Relaxed crystal structures

AgF2 (I4/mcm), relaxed in r2SCAN:
{"group": "I4/mcm", "cell": {"a": 5.534, "c": 10.829}, "sites": [["Ag", "4a", 0, 0, 0.25], ["Ag", "4d", 0, 0.5, 0], ["F", "16l", 0.1808, 0.6808, 0.1268]]}

Ag2(HF2)F5 (C2), relaxed in r2SCAN:
{"group": "C2", "cell": {"a": 10.401, "b": 5.012, "c": 6.156, "beta": 122.71}, "sites": [["Ag", "4c", 0.197, 0, 0.1809], ["H", "2b", 0, 0.3044, 0.5], ["F", "2a", 0, 0.203, 0], ["F", "4c", 0.3864, 0.7835, 0.311], ["F", "4c", 0.2884, 0.2555, 0.4511], ["F", "4c", 0.1067, 0.7484, 0.9094]]}

Ag(HF2)F2 (C2/m), relaxed in r2SCAN:
{"group": "C2/m", "cell": {"a": 4.998, "b": 6.248, "c": 5.5, "beta": 124.09}, "sites": [["Ag", "2a", 0, 0, 0], ["H", "2c", 0, 0, 0.5], ["F", "4g", 0, 0.3044, 0], ["F", "4i", 0.1722, 0, 0.4258]]}

TlAgF6 (P-1), relaxed in r2SCAN:
{"group": "P-1", "cell": {"a": 5.898, "b": 5.101, "c": 3.658, "alpha": 88.57, "beta": 107.62, "gamma": 85.25}, "sites": [["Tl", "1a", 0, 0, 0], ["Ag", "1e", 0.5, 0.5, 0], ["F", "2i", 0.2486, 0.3458, 0.1413], ["F", "2i", 0.5931, 0.1749, 0.8025], ["F", "2i", 0.923, 0.2378, 0.4554]]}
